Relaxed structures from a DFT study of these cases:
- an O vacancy with added S near the interface of amorphous Al2O3 on amorphous InGa3Zn2O8
- an O vacancy near the interface of amorphous Al2O3 on amorphous InGa3Zn2O8

They can include metastable forms and reference structures, such as a clean host or a free molecule. Learned potentials proposed many of the starting structures, and made any amorphous part.

A periodic cell (Al52Ga30In10O157SZn20, charge +3, net moment 1 μB), relaxed in r2SCAN:
270
Lattice="11 0 0 0 11 0 0 0 25.3497" pbc="T T T"
O 7.888 9.383 0.21
Ga 8.293 3.885 0.274
O 0.299 9.897 0.309
O 5.502 7.114 0.42
In 2.511 3.865 0.451
Zn 7.601 0.331 0.667
Zn 3.653 0.639 0.707
Ga 5.534 5.214 0.922
Ga 9.6 9.08 0.939
Ga 3.432 7.29 0.999
O 8.926 5.455 1.093
O 5.915 3.224 1.187
O 3.679 5.419 1.192
O 1.528 7.711 1.216
In 10.982 6.176 1.275
O 8.977 2.809 1.636
O 3.055 2.264 1.666
Zn 10.913 2.842 1.742
O 3.306 10.064 1.724
O 0.405 0.976 1.819
Zn 1.456 9.677 1.93
O 6.288 0.348 2.124
O 9.012 10.557 2.108
O 0.782 4.442 2.317
O 9.854 7.766 2.333
Ga 6.066 2.081 2.591
O 6.035 5.532 2.735
Zn 8.275 6.364 2.728
O 3.985 7.78 2.743
O 7.229 8.004 2.893
Ga 10.296 0.343 3.185
Zn 8.685 3.633 3.314
Ga 2.84 1.971 3.438
Ga 5.653 7.281 3.365
Ga 3.881 9.843 3.434
In 7.305 9.998 3.389
O 0.376 9.788 3.617
O 4.665 2.529 3.811
Zn 4.79 4.561 3.825
O 0.962 6.697 3.844
O 7.271 2.401 3.965
Ga 10.708 8.026 3.959
O 2.887 0.312 4.137
Ga 1.287 4.799 4.051
O 9.991 1.84 4.289
O 8.715 5.23 4.293
Zn 2.809 7.113 4.252
O 5.463 9.722 4.35
O 1.766 2.929 4.537
O 3.136 5.202 4.631
O 8.674 10.636 4.871
O 3.007 8.866 5
Zn 1.639 10.269 5.113
Ga 8.318 1.472 5.241
O 5.273 7.186 5.173
Ga 5.531 2.426 5.495
O 5.923 4.242 5.56
O 10.014 7.9 5.63
Zn 10.687 2.91 5.807
O 0.523 4.678 5.784
Ga 4.686 8.824 5.932
O 6.665 1.121 6.125
In 7.825 4.958 6.198
Zn 4.808 5.784 6.349
O 8.747 2.843 6.539
In 2.453 3.799 6.456
O 4.065 2.384 6.647
Zn 10.722 6.245 6.602
In 9.085 9.47 6.604
O 0.547 10.189 6.66
O 4.589 10.41 6.968
O 7.053 9.059 7.112
O 0.922 2.429 7.349
Ga 6.382 10.761 7.377
Zn 1.465 0.562 7.627
O 9.172 5.687 7.553
O 6.33 5.904 7.637
O 1.25 6.981 7.552
O 3.63 5.019 7.673
O 4.206 7.988 7.679
Ga 0.825 8.694 7.788
O 8.698 0.161 7.926
Ga 4.42 1.815 8.339
In 7.979 2.157 8.501
O 10.056 8.863 8.531
Zn 2.91 6.654 8.576
In 6.16 7.759 8.648
Ga 3.848 9.717 8.595
O 6.089 1.093 8.711
O 3.079 0.669 8.765
Ga 5.44 4.759 8.917
O 2.049 9.364 8.934
Ga 0.273 2.613 9.089
O 7.111 3.937 9.233
Zn 8.772 5.014 9.296
O 0.201 0.724 9.435
O 4.463 3.211 9.563
O 5.451 9.584 9.587
Ga 9.574 10.702 9.559
O 9.609 3.099 9.653
O 1.496 3.796 9.793
O 4.767 6.264 9.83
O 7.72 7.471 10.037
Ga 9.533 7.794 9.989
Zn 1.858 0.005 10.246
O 8.22 0.787 10.436
O 10.056 6.101 10.426
Zn 6.262 0.114 10.533
O 2.211 6.772 10.63
Ga 3.036 3.191 10.678
O 9.773 9.377 10.989
In 0.807 5.249 11.163
O 2.945 9.835 11.271
O 2.534 1.606 11.435
Ga 4.101 6.122 11.558
In 9.226 2.172 11.67
Ga 2.268 8.27 11.737
Zn 7.193 7.113 11.788
O 3.173 4.521 11.967
O 5.396 0.669 12.155
O 0.021 3.201 12.214
O 5.831 5.874 12.233
O 10.674 0.626 12.271
O 8.149 4.305 12.54
Zn 3.672 0.044 12.552
Ga 10.484 9.825 12.647
Ga 1.22 1.515 12.748
O 3.612 7.494 12.793
O 0.73 8.397 12.852
Al 6.503 4.698 13.294
O 0.699 5.557 13.27
O 8.086 1.72 13.406
O 5.541 3.269 13.376
S 9.321 5.02 13.362
O 7.995 7.772 13.373
O 1.996 0.025 13.61
Ga 6.213 1.453 13.61
Zn 3.671 3.686 13.694
Al 0.312 3.845 13.907
O 1.796 2.797 13.982
Al 0.678 7.115 14.12
Ga 6.954 8.915 14.311
O 9.674 10.203 14.286
O 6.553 10.631 14.439
Al 3.745 7.569 14.583
Ga 9.18 1.012 14.701
O 7.011 5.586 14.732
O 4.132 5.79 14.95
Al 8.562 6.669 14.981
O 10.223 7.48 14.997
O 10.385 2.459 15.112
O 5.631 7.827 15.135
O 3.39 9.28 15.13
O 2.052 6.944 15.155
Al 2.054 10.486 15.282
O 5.559 1.651 15.428
O 3.312 3.599 15.722
O 0.802 4.338 15.717
Al 9.928 9.105 15.7
Al 1.766 2.669 15.877
Al 2.565 5.345 15.856
Al 5.631 6.022 15.862
O 8.148 8.454 15.9
O 2.246 1.021 16.127
O 0.591 9.731 16.08
Al 6.442 0.3 16.193
O 8.299 0.448 16.227
O 9.057 5.353 16.236
Al 4.811 2.911 16.434
Al 9.957 3.796 16.381
O 8.289 3.062 16.747
O 5.776 4.344 16.675
Al 4.09 9.229 16.787
O 5.724 9.833 16.853
Al 6.672 8.316 16.985
Al 7.502 4.649 17.071
O 6.822 6.519 17.169
O 4.215 7.544 17.205
Al 8.198 1.563 17.63
O 2.62 5.395 17.618
O 2.871 10.157 17.551
O 4.207 2.073 17.832
O 1.568 2.696 17.79
O 6.559 1.094 17.935
Al 1.115 9.619 17.85
Al 2.731 0.976 18.007
O 10.344 3.535 18.154
Al 2.987 7.002 18.328
O 1.504 7.948 18.286
O 10.34 9.169 18.348
Al 1.377 4.425 18.472
O 1.002 0.305 18.604
O 9.498 0.996 18.648
O 0.21 5.729 18.616
Al 0.056 1.929 18.665
O 7.069 8.494 18.662
O 7.803 4.813 18.83
Al 7.411 6.73 18.982
Al 9.599 5.063 19.114
Al 10.855 7.458 19.054
Al 5.238 1.532 19.215
O 9.144 6.852 19.188
Al 9.573 10.355 19.444
O 3.483 0.754 19.726
O 4.748 9.145 19.735
Al 6.445 9.694 19.856
O 3.556 6.732 19.96
O 6.088 6.319 20.102
O 6.102 2.879 20.176
O 1.992 4.28 20.178
O 0.613 1.96 20.33
O 8.117 10.167 20.313
O 5.963 0.411 20.435
Al 1.103 0.186 20.522
O 2.04 9.656 20.537
Al 6.128 4.613 20.639
Al 3.739 10.216 20.733
O 9.947 4.651 20.775
O 0.289 7.409 20.781
Al 5.017 7.643 20.874
O 10.528 10.452 20.883
Al 3.028 5.474 21.016
Al 1.445 3.039 21.358
Al 6.756 1.687 21.504
O 4.449 4.521 21.469
O 6.468 8.7 21.452
Al 1.771 8.151 21.616
Al 0.178 5.789 21.694
O 8.399 2.376 21.949
O 3.629 8.425 21.931
O 7.277 4.871 22.034
Al 7.827 9.661 21.993
O 1.93 6.283 22.11
Al 8.938 4.208 22.171
O 1.183 0.402 22.307
O 2.804 2.423 22.318
O 4.065 10.957 22.447
O 0.596 4.021 22.495
Al 4.26 3.296 22.71
Al 10.762 10.242 22.672
O 7.177 0.159 22.798
O 5.75 2.386 22.842
O 5.181 6.657 22.832
O 9.258 9.079 22.814
O 9.841 5.954 22.881
Al 2.641 0.797 23.09
O 0.914 8.859 23.095
Al 6.628 5.849 23.372
Al 4.281 8.014 23.507
Al 5.505 10.879 23.511
Al 8.771 1.696 23.559
Al 9.343 7.464 23.598
O 10.11 0.568 23.933
O 9.351 3.576 23.948
O 7.638 7.167 23.994
Al 0.108 3.967 24.146
O 5.503 9.2 24.101
O 4.159 3.518 24.449
O 2.963 7.974 24.645
O 2.204 0.531 24.737
O 6.661 4.64 24.738
Al 5.795 2.599 24.765
Al 1.139 8.385 24.823
O 5.194 0.887 24.916
O 7.603 1.963 24.881
O 0.975 5.186 25.036
O 10.357 7.692 25.028
O 0.625 2.605 25.147
Al 6.665 8.241 25.053
Al 0.512 0.752 25.3

A periodic cell (Al52Ga30In10O157SZn20, charge +2), relaxed in r2SCAN:
270
Lattice="11 0 0 0 11 0 0 0 25.3497" pbc="T T T"
O 7.897 9.367 0.228
Ga 8.333 3.894 0.309
O 0.315 9.911 0.326
In 2.534 3.89 0.459
O 5.587 7.147 0.607
Zn 7.616 0.32 0.675
Zn 3.658 0.64 0.726
Ga 9.616 9.087 0.948
Ga 5.553 5.214 0.965
Ga 3.463 7.325 1.029
O 8.97 5.461 1.114
O 5.881 3.189 1.212
O 3.7 5.446 1.188
O 1.547 7.728 1.224
In 0.008 6.199 1.271
O 9.004 2.792 1.634
O 3.041 2.273 1.667
Zn 10.942 2.865 1.748
O 3.324 10.053 1.731
O 0.406 0.994 1.835
Zn 1.47 9.69 1.954
O 6.278 0.325 2.107
O 9.012 10.56 2.12
O 0.807 4.47 2.307
O 9.866 7.774 2.331
Ga 6.035 2.048 2.613
O 6.026 5.496 2.79
Zn 8.303 6.348 2.755
O 3.98 7.79 2.786
O 7.263 7.968 3.038
Ga 10.29 0.36 3.198
Zn 8.7 3.549 3.347
Ga 2.804 1.98 3.438
Ga 5.648 7.255 3.385
In 7.29 9.991 3.392
Ga 3.88 9.833 3.458
O 0.374 9.809 3.619
O 4.636 2.493 3.833
Zn 4.769 4.518 3.849
O 0.98 6.735 3.858
O 7.252 2.352 3.971
Ga 1.274 4.832 4.05
Ga 10.712 8.054 3.961
O 2.863 0.316 4.106
O 9.946 1.844 4.303
O 8.701 5.172 4.285
Zn 2.825 7.141 4.339
O 5.46 9.778 4.379
O 1.727 2.944 4.526
O 3.12 5.201 4.643
O 8.639 10.634 4.888
O 3.026 8.906 5.043
Zn 1.651 10.296 5.132
O 5.2 7.207 5.188
Ga 8.254 1.444 5.285
Ga 5.451 2.364 5.545
O 5.859 4.188 5.579
O 9.96 7.914 5.602
Zn 10.652 2.93 5.808
O 0.476 4.704 5.758
Ga 4.738 8.89 5.991
O 6.614 1.116 6.209
In 7.749 4.939 6.16
Zn 4.744 5.78 6.331
In 2.402 3.829 6.46
O 8.725 2.817 6.558
Zn 10.666 6.262 6.586
In 8.917 9.403 6.581
O 0.514 10.253 6.623
O 3.967 2.38 6.662
O 6.874 8.992 7.009
O 4.533 10.467 7.042
O 0.892 2.526 7.375
O 9.081 5.723 7.474
O 1.208 7.052 7.453
Zn 1.383 0.618 7.644
O 6.256 5.883 7.601
Ga 6.343 10.734 7.557
O 3.548 5.075 7.675
O 4.136 8.045 7.749
Ga 0.757 8.757 7.731
O 8.415 0.061 7.975
Ga 4.311 1.804 8.359
In 7.893 2.188 8.485
Zn 2.83 6.72 8.539
O 9.976 8.922 8.455
In 6.088 7.718 8.649
Ga 3.764 9.763 8.682
O 2.968 0.672 8.825
O 5.999 1.186 8.779
Ga 5.368 4.757 8.904
O 1.922 9.376 8.969
Ga 0.168 2.662 9.096
O 0.028 0.775 9.22
O 7.036 3.955 9.225
Zn 8.665 5.094 9.239
O 4.334 3.255 9.519
O 5.562 9.669 9.46
O 9.513 3.192 9.643
Ga 9.482 10.727 9.561
O 4.821 6.273 9.855
Ga 9.455 7.803 9.859
O 1.354 3.778 9.962
O 7.694 7.252 9.959
O 10.184 6.176 10.079
Zn 1.669 10.954 10.313
O 8.191 0.86 10.447
Zn 6.259 0.157 10.544
O 2.296 6.81 10.574
Ga 2.971 3.198 10.712
O 9.484 9.321 10.944
In 0.787 5.446 11.101
O 3.129 9.819 11.112
O 2.598 1.6 11.48
In 8.993 2.365 11.633
Ga 4.141 6.112 11.575
O 0.224 0.124 11.734
Ga 2.374 8.316 11.684
Zn 7.244 7.025 11.768
O 3.216 4.532 11.964
O 5.434 0.648 12.167
O 5.838 5.868 12.286
O 10.869 2.69 12.421
O 8.05 4.228 12.379
Zn 3.69 0.05 12.478
Ga 10.491 9.665 12.485
Ga 1.22 1.364 12.734
O 0.755 8.249 12.694
O 3.64 7.504 12.798
S 9.428 5.058 12.936
O 0.825 5.42 13.213
Al 6.523 4.619 13.261
O 8.038 7.727 13.343
O 8.083 1.674 13.414
O 5.526 3.215 13.388
Ga 6.22 1.407 13.635
Zn 3.637 3.571 13.628
O 2.098 10.955 13.633
Al 0.265 3.74 13.857
O 1.8 2.739 13.957
Al 0.74 7.005 14.018
O 9.787 10.252 14.131
Ga 7.037 8.883 14.307
O 6.575 10.593 14.444
Al 3.783 7.559 14.598
Ga 9.198 1.021 14.698
O 7.079 5.505 14.687
Al 8.696 6.43 14.746
O 10.255 7.434 14.84
O 4.182 5.805 14.97
O 2.069 6.916 15.114
O 5.721 7.808 15.15
O 10.393 2.434 15.157
O 3.443 9.247 15.166
Al 2.112 10.451 15.311
O 5.6 1.627 15.448
Al 9.969 9.075 15.518
O 3.338 3.586 15.683
O 0.811 4.309 15.688
Al 1.781 2.66 15.834
Al 2.601 5.319 15.807
Al 5.718 6.016 15.812
O 8.234 8.598 15.882
O 2.253 1.015 16.112
O 0.585 9.706 16.056
Al 6.475 0.267 16.192
O 8.323 0.461 16.214
O 9.114 5.333 16.194
Al 4.848 2.928 16.395
Al 10.008 3.796 16.382
O 5.834 4.345 16.654
O 8.346 3.07 16.798
Al 4.123 9.214 16.833
Al 6.785 8.328 16.938
O 5.758 9.813 16.872
Al 7.562 4.667 17.05
O 6.887 6.528 17.145
O 4.194 7.526 17.198
O 2.868 10.17 17.523
Al 8.225 1.556 17.628
O 2.579 5.368 17.572
O 4.251 2.089 17.796
O 1.601 2.671 17.776
Al 1.094 9.628 17.833
Al 2.739 1.012 17.972
O 6.6 1.058 17.962
O 10.434 3.576 18.169
Al 2.937 6.972 18.258
O 1.5 7.971 18.285
Al 1.335 4.413 18.446
O 10.368 9.19 18.428
O 1.02 0.298 18.615
O 9.524 1.016 18.659
Al 0.093 1.925 18.664
O 0.226 5.773 18.656
O 7.082 8.491 18.651
O 7.84 4.836 18.818
Al 7.426 6.729 18.974
Al 9.62 5.098 19.131
Al 10.858 7.5 19.09
Al 5.266 1.573 19.189
O 9.15 6.878 19.244
Al 9.586 10.381 19.47
O 3.479 0.84 19.694
O 4.735 9.211 19.657
Al 6.46 9.723 19.806
O 3.547 6.72 19.878
O 6.08 6.321 20.093
O 6.131 2.882 20.189
O 1.996 4.273 20.153
O 0.632 1.959 20.333
O 8.106 10.212 20.318
O 5.893 0.408 20.441
Al 1.121 0.187 20.539
O 2.13 9.7 20.605
Al 6.128 4.622 20.668
Al 4.968 7.702 20.677
Al 3.812 10.356 20.675
O 9.959 4.653 20.784
O 0.313 7.445 20.812
O 10.544 10.457 20.905
Al 3.03 5.481 20.969
Al 1.473 3.04 21.352
O 6.442 8.677 21.387
Al 6.743 1.669 21.54
O 4.449 4.541 21.453
Al 1.819 8.161 21.628
Al 0.195 5.798 21.693
O 3.702 8.262 21.912
O 8.403 2.358 21.975
Al 7.795 9.636 21.981
O 7.295 4.871 22.053
O 1.944 6.266 22.09
Al 8.954 4.197 22.171
O 1.179 0.436 22.327
O 2.836 2.43 22.32
O 4.056 10.923 22.448
O 0.61 4.011 22.492
Al 4.27 3.343 22.732
Al 10.769 10.251 22.686
O 7.113 0.122 22.77
O 9.246 9.08 22.805
O 5.761 2.429 22.855
O 9.868 5.955 22.891
Al 2.651 0.804 23.1
O 0.946 8.877 23.106
O 5.145 6.446 23.197
Al 6.686 5.789 23.454
Al 4.306 7.913 23.512
Al 5.484 10.813 23.527
Al 8.815 1.734 23.596
Al 9.366 7.469 23.6
O 10.117 0.566 23.956
O 9.371 3.577 23.958
O 7.674 7.146 24.02
Al 0.134 3.976 24.144
O 5.522 9.132 24.087
O 4.172 3.51 24.473
O 2.215 0.536 24.747
O 2.994 8.001 24.664
Al 5.801 2.574 24.784
O 6.728 4.604 24.819
Al 1.171 8.407 24.837
O 5.181 0.862 24.9
O 7.61 1.934 24.886
O 0.997 5.197 25.03
O 10.385 7.711 25.023
Al 6.683 8.209 25.076
O 0.634 2.614 25.151
Al 0.526 0.762 25.317

A periodic cell (Al52Ga30In10O157SZn20, charge +4), relaxed in r2SCAN:
270
Lattice="11 0 0 0 11 0 0 0 25.3497" pbc="T T T"
O 7.915 9.381 0.193
Ga 8.322 3.851 0.251
O 0.311 9.874 0.28
In 2.519 3.863 0.443
O 5.511 7.087 0.395
Zn 7.638 0.341 0.69
Zn 3.648 0.632 0.707
Ga 5.544 5.2 0.925
Ga 9.619 9.065 0.923
Ga 3.431 7.27 1.014
O 8.923 5.434 1.069
O 5.91 3.224 1.197
O 3.688 5.405 1.208
In 10.979 6.152 1.247
O 1.533 7.691 1.211
O 9.002 2.787 1.633
O 3.05 2.258 1.659
Zn 10.935 2.831 1.717
O 3.312 10.063 1.737
O 0.421 0.96 1.791
Zn 1.466 9.652 1.913
O 6.296 0.341 2.116
O 9.023 10.541 2.107
O 0.789 4.44 2.297
O 9.852 7.747 2.311
Ga 6.051 2.068 2.591
O 6.037 5.526 2.74
Zn 8.268 6.35 2.698
O 3.99 7.774 2.749
O 7.219 7.997 2.858
Ga 10.317 0.34 3.155
Zn 8.674 3.607 3.299
Ga 2.827 1.959 3.429
Ga 5.656 7.271 3.372
Ga 3.888 9.845 3.449
In 7.305 9.985 3.379
O 0.376 9.775 3.601
O 4.652 2.521 3.811
Zn 4.775 4.553 3.81
O 0.966 6.703 3.846
Ga 10.695 8.018 3.938
O 7.254 2.384 3.974
Ga 1.283 4.809 4.03
O 2.877 0.308 4.148
O 9.976 1.8 4.279
O 8.709 5.214 4.26
Zn 2.808 7.12 4.265
O 5.472 9.739 4.366
O 1.751 2.932 4.512
O 3.133 5.202 4.633
O 8.619 10.614 4.903
O 3.032 8.863 5.018
Zn 1.632 10.231 5.1
Ga 8.303 1.453 5.246
O 5.3 7.193 5.184
Ga 5.517 2.421 5.494
O 5.9 4.24 5.561
O 9.983 7.893 5.602
Zn 10.681 2.913 5.745
O 0.514 4.681 5.765
Ga 4.72 8.83 5.952
O 6.659 1.157 6.188
In 7.802 4.96 6.154
Zn 4.804 5.794 6.349
In 2.444 3.805 6.426
O 8.752 2.84 6.524
O 4.04 2.378 6.641
Zn 10.697 6.244 6.571
In 9.021 9.421 6.599
O 0.551 10.178 6.659
O 4.595 10.411 7.002
O 7.003 9.027 7.16
O 0.902 2.415 7.291
Ga 6.396 10.761 7.421
Zn 1.48 0.574 7.547
O 9.128 5.707 7.502
O 1.221 6.996 7.509
O 3.613 5.017 7.667
O 6.305 5.906 7.658
O 4.199 7.983 7.707
Ga 0.795 8.701 7.799
O 8.598 0.142 7.928
Ga 4.387 1.795 8.327
In 7.924 2.174 8.46
Zn 2.866 6.653 8.524
O 10.01 8.883 8.521
Ga 3.833 9.702 8.607
In 6.127 7.742 8.73
O 3.029 0.659 8.752
O 6.044 1.092 8.753
Ga 5.404 4.74 8.893
Ga 0.207 2.583 8.999
O 2.034 9.305 8.98
O 7.073 3.929 9.239
Zn 8.696 5.061 9.246
O 0.143 0.716 9.402
Ga 9.506 10.718 9.546
O 9.578 3.117 9.613
O 4.419 3.2 9.557
O 1.435 3.747 9.731
O 5.405 9.588 9.655
O 4.749 6.221 9.852
Ga 9.463 7.809 9.966
O 7.683 7.361 10.118
Zn 1.796 0.01 10.195
O 10.082 6.132 10.259
O 8.177 0.818 10.445
Zn 6.213 0.153 10.578
Ga 2.968 3.201 10.625
O 2.113 6.729 10.594
O 9.683 9.394 10.977
In 0.706 5.195 11.056
O 2.839 9.887 11.296
O 2.52 1.635 11.46
Ga 4.052 6.09 11.534
In 9.18 2.254 11.608
Ga 2.179 8.276 11.612
Zn 7.309 6.79 11.895
O 3.017 4.522 11.967
O 10.604 0.667 12.232
O 5.362 0.753 12.231
O 10.964 3.281 12.233
O 8.563 4.915 12.281
O 5.713 5.886 12.395
Zn 3.658 0.037 12.553
O 3.558 7.532 12.644
Ga 10.405 9.86 12.615
Ga 1.181 1.44 12.715
O 0.663 8.431 12.8
O 0.026 5.682 13.203
O 8.041 1.911 13.382
S 9.378 5.142 13.539
O 7.944 7.736 13.489
O 1.973 0.027 13.633
Zn 3.484 3.368 13.553
O 5.385 3.375 13.56
Ga 6.175 1.586 13.672
Al 5.743 5.051 13.895
O 1.695 2.691 14.004
Al 0.181 3.686 13.981
Al 0.561 7.208 14.092
Ga 6.899 8.969 14.332
O 9.666 10.272 14.279
Al 3.723 7.582 14.386
O 6.644 10.729 14.489
Ga 9.067 1.052 14.661
O 4.263 5.793 14.852
O 2.059 6.791 14.861
O 6.938 5.677 15.04
O 5.474 7.962 15.04
O 3.31 9.237 15.042
O 10.304 2.476 15.13
Al 8.541 6.762 15.08
O 10.224 7.581 15.099
Al 2.055 10.504 15.303
O 5.548 1.71 15.509
O 0.8 4.374 15.591
O 3.267 3.596 15.682
Al 2.519 5.288 15.749
Al 9.939 9.224 15.733
Al 1.73 2.663 15.925
O 8.184 8.586 15.941
O 0.606 9.776 16.098
O 2.288 1.027 16.184
Al 5.427 6.339 16.201
Al 6.51 0.411 16.273
O 8.354 0.562 16.277
O 9.052 5.439 16.329
Al 9.752 3.789 16.361
Al 4.774 3.002 16.49
O 8.027 3.151 16.518
Al 4.211 9.152 16.591
O 5.573 4.545 16.842
Al 7.373 4.771 16.948
O 5.805 9.859 16.893
O 4.21 7.451 17.111
Al 6.974 8.569 17.216
O 6.792 6.786 17.298
O 2.651 5.411 17.526
O 2.962 10.021 17.464
Al 8.302 1.772 17.683
O 1.351 2.817 17.731
O 4.174 2.096 17.869
Al 1.142 9.557 17.85
Al 2.853 0.796 18
O 6.635 1.201 17.979
O 9.877 3.239 18.104
O 1.491 7.843 18.181
Al 3.01 6.987 18.314
O 10.363 9.101 18.343
Al 1.52 4.439 18.478
O 0.152 5.505 18.502
O 1.107 0.273 18.557
O 9.517 0.846 18.637
Al 0.02 1.857 18.641
O 7.697 4.844 18.767
O 7.341 8.641 18.867
Al 7.456 6.758 19.046
Al 10.872 7.331 18.973
Al 9.518 4.938 19.069
Al 5.282 1.549 19.228
O 9.187 6.761 19.166
Al 9.553 10.257 19.481
O 3.571 0.647 19.697
O 4.875 9.11 19.79
O 3.577 6.726 19.936
Al 6.527 9.762 20.03
O 6.117 2.906 20.179
O 2.066 4.265 20.168
O 6.136 6.378 20.152
O 0.656 1.92 20.282
Al 1.156 0.127 20.476
O 6.004 0.457 20.484
O 2.091 9.577 20.455
O 8.179 10.291 20.516
Al 6.168 4.639 20.615
O 9.933 4.582 20.734
O 0.369 7.294 20.679
Al 3.78 10.135 20.757
O 10.619 10.344 20.846
Al 3.075 5.479 21.026
Al 5.097 7.65 20.971
Al 1.475 3 21.327
Al 6.776 1.743 21.503
O 4.495 4.537 21.47
Al 1.796 8.097 21.582
O 6.519 8.751 21.583
Al 0.201 5.731 21.658
O 8.414 2.366 21.947
O 3.654 8.427 21.94
O 7.3 4.87 22.026
O 1.96 6.255 22.115
Al 7.885 9.688 22.143
Al 8.954 4.182 22.173
O 1.256 0.353 22.253
O 2.845 2.404 22.282
O 4.115 10.936 22.447
O 0.613 3.989 22.454
Al 10.823 10.208 22.646
Al 4.283 3.301 22.702
O 5.771 2.392 22.849
O 9.862 5.937 22.826
O 5.215 6.69 22.804
O 7.247 0.187 22.932
O 9.332 9.049 22.852
Al 2.687 0.781 23.073
O 0.955 8.811 23.06
Al 6.643 5.838 23.374
Al 8.727 1.604 23.538
Al 4.302 8.023 23.537
Al 9.372 7.421 23.597
Al 5.531 10.886 23.552
O 10.144 0.549 23.883
O 9.369 3.573 23.934
O 7.661 7.151 23.999
Al 0.127 3.933 24.117
O 5.515 9.207 24.146
O 4.161 3.53 24.435
O 2.219 0.506 24.709
O 6.658 4.616 24.726
O 2.977 7.953 24.652
Al 5.804 2.619 24.773
Al 1.157 8.352 24.805
O 5.184 0.914 24.924
O 7.621 1.977 24.898
O 0.983 5.163 25.005
O 10.388 7.653 25.017
O 0.648 2.582 25.123
Al 6.689 8.226 25.071
Al 0.528 0.734 25.27
